Relaxed structures from a DFT study of one Br atom on free-standing graphene with a six-atom hole (one ring) whose 6 rim atoms are replaced by O

They can include metastable forms, forms that only their symmetry keeps from distorting, and reference structures, such as a clean host or a free molecule. Many lattices were held, and may come from another functional. Learned potentials proposed many of the starting structures, and made any amorphous part.

A sheet (1 Br, 60 C and 6 O atoms, net moment 1 μB), relaxed in r2SCAN+rVV10:
67
Lattice="14.7365 0 0 -7.3683 12.7622 0 0 0 14" pbc="T T F"
O 12.277 1.413 5.547
C 3.652 0.706 5.595
C 6.132 0.707 5.592
C 8.613 0.709 5.587
C 11.096 0.717 5.615
O 2.453 1.411 5.594
C 4.894 1.403 5.595
C 7.374 1.419 5.589
C 9.846 1.408 5.588
O 0.002 2.822 5.59
C 2.436 2.804 5.598
C 4.904 2.831 5.599
C 7.372 2.832 5.594
C 9.838 2.83 5.589
C 12.303 2.804 5.592
C -1.209 3.505 5.597
C 1.216 3.506 5.598
C 3.664 3.533 5.601
C 6.131 3.54 5.599
C 8.609 3.541 5.594
C 11.077 3.533 5.601
C -1.228 4.931 5.605
C 1.232 4.933 5.603
C 3.679 4.954 5.605
C 6.137 4.969 5.603
C 8.604 4.969 5.601
C 11.062 4.952 5.608
C -2.45 5.657 5.608
C 0.003 5.655 5.604
C 2.454 5.659 5.606
C 4.917 5.673 5.606
C 7.371 5.69 5.603
C 9.824 5.672 5.607
C -2.451 7.089 5.606
C 0.003 7.072 5.603
C 2.456 7.09 5.606
C 4.919 7.105 5.608
C 7.371 7.107 5.605
C 9.822 7.103 5.606
C -3.689 7.809 5.605
C -1.231 7.793 5.603
C 1.236 7.793 5.601
C 3.693 7.81 5.608
C 6.14 7.832 5.605
C 8.6 7.829 5.604
C -3.704 9.23 5.602
C -1.237 9.222 5.599
C 1.241 9.221 5.593
C 3.708 9.229 5.601
C 6.159 9.257 5.599
C 8.585 9.256 5.599
C -2.464 9.931 5.599
C 0.004 9.931 5.594
C 2.47 9.932 5.589
O 7.37 9.94 5.591
C -4.932 9.959 5.599
C 4.934 9.958 5.593
C 0.006 11.343 5.589
O 4.909 11.35 5.552
O -4.915 11.351 5.595
C -2.474 11.36 5.595
C 2.479 11.355 5.587
C 3.728 12.045 5.614
C -3.717 12.057 5.595
C -1.236 12.055 5.592
C 1.245 12.054 5.587
Br 11.066 0.026 8.453

A sheet (1 Br, 60 C and 6 O atoms, net moment 1 μB), relaxed in r2SCAN+rVV10:
67
Lattice="14.7365 0 0 -7.3683 12.7622 0 0 0 14" pbc="T T F"
C 3.64 0.707 5.823
C 6.126 0.707 5.847
C 8.608 0.707 5.847
C 11.093 0.706 5.823
O 2.447 1.414 5.793
C 4.885 1.403 5.839
C 7.366 1.42 5.849
C 9.847 1.403 5.84
O 12.285 1.415 5.795
O -0.001 2.827 5.793
C 2.431 2.803 5.823
C 4.898 2.83 5.841
C 7.367 2.83 5.848
C 9.836 2.829 5.842
C 12.303 2.801 5.824
C -1.21 3.507 5.823
C 1.21 3.508 5.823
C 3.657 3.533 5.839
C 6.125 3.539 5.847
C 8.606 3.539 5.848
C 11.076 3.532 5.84
C -1.23 4.933 5.839
C 1.229 4.934 5.839
C 3.675 4.953 5.847
C 6.133 4.967 5.848
C 8.6 4.967 5.848
C 11.059 4.952 5.848
C -2.453 5.659 5.847
C -0.001 5.658 5.841
C 2.45 5.66 5.847
C 4.912 5.672 5.849
C 7.366 5.687 5.847
C 9.821 5.672 5.849
C -2.455 7.091 5.849
C -0.001 7.075 5.847
C 2.453 7.091 5.849
C 4.916 7.103 5.847
C 7.366 7.105 5.841
C 9.818 7.103 5.847
C -3.694 7.81 5.848
C -1.235 7.796 5.848
C 1.232 7.796 5.848
C 3.691 7.81 5.847
C 6.137 7.828 5.839
C 8.595 7.829 5.839
C -3.711 9.23 5.84
C -1.24 9.223 5.848
C 1.24 9.224 5.847
C 3.709 9.23 5.838
C 6.156 9.255 5.823
C 8.575 9.255 5.823
C -2.47 9.934 5.842
C -0.001 9.933 5.848
C 2.467 9.933 5.841
O 7.366 9.936 5.792
C -4.937 9.961 5.824
C 4.934 9.96 5.822
O -4.919 11.348 5.795
C -0.001 11.342 5.849
O 4.919 11.349 5.791
C -2.481 11.36 5.84
C 2.48 11.36 5.838
C -3.727 12.057 5.824
C -1.243 12.055 5.847
C 1.24 12.056 5.847
C 3.725 12.055 5.822
Br -0.001 0.009 8.209

A sheet (1 Br, 60 C and 6 O atoms, net moment 0.9 μB), relaxed in r2SCAN+rVV10:
67
Lattice="14.7365 0 0 -7.3683 12.7622 0 0 0 14" pbc="T T F"
C 11.118 0.696 5.532
O 12.304 1.405 5.472
C 12.325 2.787 5.534
O 4.943 11.337 5.545
C 3.669 0.692 5.583
C 6.152 0.693 5.585
C 8.634 0.695 5.573
O 2.471 1.399 5.574
C 4.912 1.389 5.586
C 7.392 1.407 5.58
C 9.871 1.391 5.555
O 0.023 2.813 5.55
C 2.456 2.791 5.581
C 4.924 2.816 5.588
C 7.392 2.817 5.58
C 9.861 2.816 5.559
C -1.186 3.493 5.554
C 1.235 3.495 5.574
C 3.682 3.519 5.589
C 6.151 3.525 5.586
C 8.63 3.526 5.573
C 11.1 3.519 5.557
C -1.205 4.917 5.574
C 1.253 4.921 5.583
C 3.699 4.94 5.592
C 11.084 4.938 5.575
C 6.159 4.953 5.589
C 8.625 4.953 5.581
C -2.428 5.645 5.579
C 0.024 5.643 5.583
C 2.475 5.647 5.591
C 4.937 5.658 5.592
C 7.391 5.674 5.587
C 9.846 5.658 5.582
C -2.429 7.075 5.586
C 0.025 7.061 5.589
C 2.478 7.077 5.592
C 4.94 7.089 5.592
C 7.392 7.091 5.588
C 9.845 7.088 5.586
C -3.667 7.795 5.588
C -1.209 7.781 5.589
C 1.258 7.782 5.591
C 3.716 7.796 5.591
C 6.162 7.815 5.588
C 8.621 7.814 5.586
C -3.683 9.215 5.589
C -1.213 9.209 5.59
C 1.266 9.21 5.588
C 3.733 9.217 5.582
C 6.18 9.241 5.579
C 8.604 9.24 5.583
C -4.911 9.944 5.585
C -2.443 9.919 5.59
C 0.025 9.919 5.588
C 2.493 9.92 5.581
C 4.959 9.947 5.572
O 7.393 9.924 5.572
O -4.894 11.334 5.58
C -2.453 11.345 5.588
C 0.027 11.329 5.585
C 2.507 11.348 5.571
C -3.698 12.043 5.585
C -1.216 12.042 5.587
C 1.266 12.044 5.577
C 3.75 12.043 5.551
Br 12.876 0.921 8.528

A sheet (1 Br, 60 C and 6 O atoms, net moment 1 μB), relaxed in r2SCAN+rVV10:
67
Lattice="14.7365 0 0 -7.3683 12.7622 0 0 0 14" pbc="T T F"
C 3.665 0.72 5.648
C 11.115 0.718 5.624
O 2.468 1.428 5.641
C 9.87 1.415 5.644
O 12.306 1.425 5.613
O 0.022 2.839 5.636
C 2.454 2.819 5.648
C 12.324 2.814 5.639
C -1.19 3.52 5.645
C 1.233 3.523 5.647
C 4.937 7.118 5.647
C 7.388 7.119 5.648
C 3.712 7.824 5.645
C 6.158 7.844 5.64
C 8.616 7.842 5.648
C 1.26 9.237 5.648
C 3.728 9.244 5.629
C 6.177 9.269 5.619
C 8.596 9.27 5.636
C 2.488 9.946 5.634
O 7.385 9.949 5.606
C -4.918 9.974 5.644
C 4.953 9.975 5.605
O -4.9 11.364 5.634
C 2.501 11.372 5.631
O 4.935 11.359 5.556
C -3.704 12.072 5.647
C 1.262 12.068 5.648
C 3.746 12.066 5.607
C 6.149 0.721 5.656
C 8.631 0.72 5.65
C 4.909 1.417 5.654
C 7.39 1.434 5.656
C 4.921 2.844 5.655
C 7.39 2.844 5.657
C 9.858 2.842 5.651
C 3.68 3.548 5.653
C 11.097 3.545 5.65
C 6.149 3.553 5.657
C 8.628 3.553 5.657
C -1.209 4.946 5.654
C 1.25 4.949 5.652
C 3.697 4.968 5.654
C 6.156 4.981 5.656
C 8.622 4.981 5.658
C 11.08 4.966 5.657
C -2.432 5.673 5.658
C 0.02 5.671 5.654
C 2.472 5.674 5.654
C 4.934 5.687 5.653
C 7.388 5.701 5.655
C 9.842 5.685 5.659
C -2.435 7.104 5.659
C 0.02 7.089 5.656
C 2.475 7.105 5.652
C 9.839 7.116 5.657
C -3.674 7.823 5.658
C -1.214 7.809 5.658
C 1.253 7.81 5.652
C -3.691 9.244 5.654
C -1.22 9.237 5.656
C -2.449 9.947 5.655
C 0.02 9.946 5.653
C -2.459 11.373 5.653
C 0.021 11.356 5.653
C -1.22 12.069 5.655
Br 5.938 11.85 8.444

A sheet (60 C and 6 O atoms), relaxed in r2SCAN+rVV10:
66
Lattice="14.7365 0 0 -7.3683 12.7622 0 0 0 14" pbc="T T F"
C 3.649 0.692 13.996
C 6.13 0.696 13.996
C 8.613 0.696 13.997
C 11.094 0.692 13.999
O 2.449 1.4 13.995
C 4.893 1.391 13.996
C 7.371 1.409 13.996
C 9.85 1.391 13.997
O 12.294 1.4 13.998
O 0.003 2.812 13.996
C 2.435 2.793 13.995
C 4.904 2.818 13.995
C 7.371 2.817 13.996
C 9.839 2.817 13.997
C 12.307 2.793 13.997
C -1.21 3.497 13.996
C 1.216 3.497 13.996
C 3.663 3.521 13.995
C 6.131 3.526 13.996
C 8.612 3.526 13.996
C 11.08 3.521 13.997
C -1.227 4.924 13.996
C 1.233 4.924 13.995
C 3.679 4.941 13.995
C 11.064 4.94 13.996
C 6.137 4.955 13.996
C 8.605 4.955 13.996
C -2.448 5.648 13.996
C 0.003 5.647 13.996
C 2.454 5.648 13.995
C 4.918 5.659 13.995
C 7.371 5.675 13.996
C 9.825 5.659 13.996
C -2.451 7.08 13.996
C 0.003 7.064 13.996
C 2.457 7.08 13.996
C 4.92 7.091 13.996
C 7.371 7.091 13.996
C 9.822 7.091 13.996
C -3.689 7.798 13.996
C -1.231 7.784 13.996
C 1.237 7.784 13.996
C 3.695 7.798 13.996
C 6.141 7.815 13.996
C 8.601 7.815 13.996
C -3.706 9.217 13.996
C -1.238 9.212 13.996
C 1.243 9.212 13.997
C 3.712 9.218 13.997
C 6.158 9.242 13.997
C 8.585 9.241 13.996
C -4.933 9.945 13.996
C -2.464 9.921 13.996
C 0.003 9.921 13.996
C 2.47 9.921 13.997
C 4.939 9.945 13.997
O 7.371 9.926 13.997
O -4.92 11.338 13.996
C -2.476 11.348 13.996
C 0.003 11.329 13.997
C 2.482 11.347 13.998
O 4.925 11.338 13.998
C -3.72 12.047 13.996
C -1.238 12.043 13.996
C 1.244 12.043 13.997
C 3.726 12.047 13.999
